Relaxed point defects in GeAs2Se4 (Cm)

Each is one defect in a periodic cell, named by the atoms that it adds and removes. Nearby atoms may have rearranged, and its site needn't be the most stable one. Unless it was free, the lattice is the bulk crystal's, which may come from another functional.

As in place of one Ge atom (As17Ge7Se32, charge +1), loosely relaxed in r2SCAN+rVV10:
56
Lattice="-6.7184 -7.624 -0.0217 -6.7184 7.624 -0.0217 2.2002 0 -12.5242" pbc="T T T"
Ge -7.733 -1.916 -12.524
Ge -1.008 -1.889 -12.511
Ge -4.378 0.001 -12.532
Ge -7.732 1.915 -12.537
Ge -1.015 1.895 -12.513
Se -3.441 -5.743 -10.929
Se -6.79 -3.821 -10.901
Se -3.427 -1.918 -10.904
Se -6.785 -0.007 -10.908
Se -0.072 -0.007 -10.905
Se -3.427 1.903 -10.904
Se -6.788 3.808 -10.898
Se -3.437 5.728 -10.928
As -5.409 -5.744 -9.108
As -2.027 -3.8 -9.091
As -5.397 -1.937 -9.125
As -8.745 -0.004 -9.137
As -2.122 0.006 -9.074
As -5.405 1.933 -9.122
As -2.034 3.8 -9.088
As -5.413 5.744 -9.108
Se -4.526 -3.847 -7.699
Se -7.859 -1.914 -7.707
Se -1.172 -1.918 -7.678
Se -11.235 -0.007 -7.699
Se -4.491 -0.013 -7.708
Se -7.854 1.89 -7.707
Se -1.176 1.899 -7.673
Se -4.526 3.827 -7.703
Se -6.772 -3.803 -4.882
Se -10.141 -1.918 -4.887
Se -3.408 -1.903 -4.863
Se -6.776 0.005 -4.882
Se -0.054 0.002 -4.856
Se -10.133 1.934 -4.882
Se -3.405 1.911 -4.86
Se -6.773 3.813 -4.882
As -8.841 -3.752 -3.493
As -8.776 0.012 -3.475
As -8.845 3.782 -3.493
As -5.511 5.7 -3.45
As -5.5 -5.675 -3.437
As -5.441 -1.901 -3.43
As -2.107 0.005 -3.44
As -5.432 1.922 -3.427
Se -7.875 -5.733 -1.662
Se -4.544 -3.812 -1.676
Se -7.898 -1.909 -1.681
Se -4.532 -0.006 -1.66
Se -7.898 1.898 -1.681
Se -4.541 3.8 -1.673
Se -7.875 5.725 -1.661
Se -11.295 -0.001 -1.645
Ge -6.6 -3.802 -0.047
As -13.276 0.009 -0.045
Ge -6.592 3.806 -0.046

Ge in place of one Se atom (As16Ge9Se31, charge -2), loosely relaxed in r2SCAN+rVV10:
56
Lattice="-6.7184 -7.624 -0.0217 -6.7184 7.624 -0.0217 2.2002 0 -12.5242" pbc="T T T"
Ge -7.774 -1.886 -12.474
Ge -1.02 -1.913 -12.53
Ge -7.772 1.882 -12.473
Ge -1.02 1.91 -12.527
Se -3.397 -5.722 -10.963
Se -6.797 -3.808 -10.956
Se -6.765 -0.005 -10.996
Se -6.793 3.8 -10.954
Se -3.393 5.713 -10.955
Se -3.409 -1.908 -10.915
Se -0.027 -0.004 -10.899
Se -3.408 1.897 -10.916
As -2.074 -3.835 -9.159
As -2.044 -0.002 -9.186
As -2.077 3.845 -9.162
As -5.421 -1.918 -9.127
As -5.423 1.912 -9.129
As -5.435 -5.849 -8.914
As -5.43 5.84 -8.918
As -9.061 0.004 -8.805
Se -4.508 -3.777 -7.699
Se -7.892 -1.936 -7.684
Se -1.131 -1.91 -7.731
Se -4.533 -0.007 -7.727
Se -7.891 1.924 -7.681
Se -1.124 1.886 -7.736
Se -4.505 3.766 -7.702
Ge -11.195 -0.006 -7.351
Se -6.757 -3.816 -4.91
Se -10.131 -1.941 -4.941
Se -3.363 -1.878 -4.872
Se -6.743 0.004 -4.909
Se -0.01 0.001 -4.929
Se -10.136 1.946 -4.944
Se -3.375 1.885 -4.873
Se -6.752 3.817 -4.906
As -5.47 -5.718 -3.473
As -8.815 -3.803 -3.512
As -8.76 0 -3.461
As -2.143 -0.004 -3.48
As -8.819 3.802 -3.511
As -5.466 5.718 -3.473
As -5.476 -1.893 -3.398
As -5.477 1.894 -3.409
Se -7.855 -1.892 -1.762
Se -11.253 -0.004 -1.756
Se -7.859 1.885 -1.755
Se -7.873 -5.719 -1.688
Se -4.522 -3.795 -1.717
Se -4.515 -0.01 -1.732
Se -4.52 3.784 -1.713
Se -7.878 5.706 -1.694
Ge -13.267 0.001 -0.093
Ge -6.575 -3.866 -0.025
Ge -6.702 -0.003 -0.022
Ge -6.571 3.86 -0.027

Ge in place of one Se atom (As16Ge9Se31, charge -1, atomic moments summing to 0.7 μB), loosely relaxed in r2SCAN+rVV10:
56
Lattice="-6.7184 -7.624 -0.0217 -6.7184 7.624 -0.0217 2.2002 0 -12.5242" pbc="T T T"
Ge -7.781 -1.897 -12.457
Ge -7.777 1.895 -12.457
Se -3.398 -5.721 -10.961
Se -6.762 -0.005 -10.982
Se -3.396 5.709 -10.957
Se -6.794 -3.805 -10.942
Se -3.413 -1.909 -10.908
Se -0.038 -0.003 -10.912
Se -3.413 1.901 -10.91
Se -6.79 3.799 -10.938
As -2.056 -3.864 -9.173
As -2.032 -0.001 -9.22
As -2.061 3.865 -9.176
As -5.437 -1.887 -9.132
As -5.441 1.879 -9.134
As -5.449 -5.766 -8.871
As -5.45 5.762 -8.87
As -9.052 -0.002 -8.792
Se -4.518 -3.794 -7.672
Se -7.881 -1.917 -7.675
Se -1.123 -1.927 -7.729
Se -4.508 -0.006 -7.72
Se -7.878 1.904 -7.675
Se -1.122 1.911 -7.735
Se -4.519 3.782 -7.678
Ge -11.196 -0.004 -7.359
Se -10.127 -1.901 -4.964
Se -10.131 1.903 -4.968
Se -6.757 -3.827 -4.912
Se -3.373 -1.89 -4.882
Se -6.748 0.003 -4.898
Se -0.003 -0.001 -4.933
Se -3.379 1.895 -4.877
Se -6.755 3.828 -4.913
As -5.466 -5.737 -3.493
As -8.81 -3.815 -3.52
As -8.754 0.001 -3.453
As -2.165 -0.005 -3.488
As -8.811 3.816 -3.521
As -5.466 5.738 -3.492
As -5.486 -1.907 -3.401
As -5.488 1.912 -3.406
Se -11.247 -0.004 -1.751
Se -7.875 -5.726 -1.698
Se -4.524 -3.813 -1.716
Se -7.851 -1.903 -1.748
Se -4.513 -0.008 -1.739
Se -7.856 1.896 -1.744
Se -4.525 3.803 -1.714
Se -7.878 5.715 -1.702
Ge -13.254 0 -0.114
Ge -6.557 -3.856 -0.035
Ge -3.231 -1.901 -0.017
Ge -6.706 -0.004 -0.022
Ge -3.229 1.896 -0.013
Ge -6.555 3.848 -0.037

Ge in place of one As atom (As15Ge9Se32, charge +1), relaxed in r2SCAN+rVV10:
56
Lattice="-6.7184 -7.624 -0.0217 -6.7184 7.624 -0.0217 2.2002 0 -12.5242" pbc="T T T"
Ge -1.047 -1.908 -12.53
Ge -4.388 0.004 -12.524
Se -3.438 -5.735 -10.89
Se -6.801 -3.787 -10.917
Se -3.444 -1.924 -10.895
Se -6.789 -0.003 -10.9
Se -0.09 0 -10.897
Se -3.442 1.919 -10.891
Se -6.798 3.788 -10.914
Se -3.44 5.724 -10.892
As -5.435 -5.728 -9.111
As -2.045 -3.829 -9.08
As -5.395 -1.919 -9.092
As -8.737 0.004 -9.135
As -2.056 -0.001 -9.092
As -5.386 1.926 -9.087
As -2.043 3.834 -9.087
As -5.431 5.725 -9.116
Se -4.507 -3.868 -7.652
Se -7.856 -1.91 -7.687
Se -1.164 -1.914 -7.674
Se -11.261 -0.004 -7.698
Se -4.482 -0.003 -7.675
Se -7.856 1.899 -7.685
Se -1.165 1.903 -7.677
Se -4.502 3.864 -7.651
Se -6.77 -3.835 -4.894
Se -3.416 -1.909 -4.907
Se -10.117 -1.83 -4.903
Se -6.717 -0.004 -4.927
Se -0.062 0 -4.86
Se -10.114 1.846 -4.902
Se -3.415 1.923 -4.908
Se -6.774 3.84 -4.903
As -5.446 -5.709 -3.463
As -8.808 -3.813 -3.478
As -5.455 -1.866 -3.501
Ge -8.786 -0.004 -3.458
As -5.449 1.889 -3.491
As -8.805 3.82 -3.479
As -5.456 5.729 -3.472
As -2.084 0.005 -3.443
Se -7.903 -5.717 -1.671
Se -4.55 -3.824 -1.663
Se -7.906 -1.913 -1.66
Se -11.263 0 -1.668
Se -4.549 -0.002 -1.676
Se -7.907 1.906 -1.664
Se -4.551 3.814 -1.669
Se -7.9 5.715 -1.668
Ge -6.588 -3.807 -0.028
Ge -9.959 -1.905 -0.035
Ge -13.297 -0.001 -0.042
Ge -9.962 1.915 -0.041
Ge -3.251 1.916 -0.015
Ge -6.593 3.802 -0.031

Ge in place of one As atom (As15Ge9Se32, charge -1), relaxed in r2SCAN+rVV10:
56
Lattice="-6.7184 -7.624 -0.0217 -6.7184 7.624 -0.0217 2.2002 0 -12.5242" pbc="T T T"
Ge -1.021 -1.903 -12.523
Ge -1.025 1.913 -12.532
Se -3.425 -5.723 -10.879
Se -6.782 -3.824 -10.898
Se -3.425 -1.911 -10.892
Se -6.788 -0.004 -10.904
Se -0.058 -0.006 -10.883
Se -3.424 1.9 -10.89
Se -6.782 3.812 -10.9
Se -3.423 5.714 -10.877
As -5.391 -5.711 -9.115
As -2.035 -3.817 -9.103
As -5.395 -1.898 -9.127
As -8.767 0 -9.143
As -2.039 -0.002 -9.116
As -5.393 1.902 -9.124
As -2.034 3.817 -9.105
As -5.388 5.715 -9.114
Se -4.52 -3.803 -7.692
Se -7.878 -1.907 -7.701
Se -1.161 -1.911 -7.682
Se -11.231 -0.009 -7.706
Se -4.496 -0.008 -7.711
Se -7.879 1.891 -7.701
Se -1.16 1.892 -7.684
Se -4.518 3.786 -7.689
Se -6.808 -3.774 -4.891
Se -10.18 -1.943 -4.908
Se -3.397 -1.878 -4.869
Se -6.677 0.005 -4.887
Se -0.041 0.001 -4.851
Se -3.397 1.894 -4.866
Se -10.177 1.958 -4.905
Se -6.806 3.788 -4.892
As -8.847 -3.777 -3.485
As -5.482 -1.839 -3.502
As -5.476 1.868 -3.487
As -8.846 3.796 -3.482
As -5.46 5.707 -3.451
As -5.448 -5.676 -3.442
Ge -8.866 0.004 -3.442
As -2.08 0.009 -3.431
Se -7.899 -5.726 -1.652
Se -4.535 -3.818 -1.652
Se -7.898 -1.921 -1.654
Se -11.247 -0.005 -1.692
Se -4.542 -0.002 -1.669
Se -7.897 1.918 -1.651
Se -4.534 3.807 -1.652
Se -7.9 5.718 -1.653
Ge -13.299 0.002 -0.053
Ge -6.593 -3.805 -0.036
Ge -9.946 -1.911 -0.033
Ge -6.598 0.004 -0.026
Ge -9.95 1.92 -0.036
Ge -6.594 3.804 -0.035
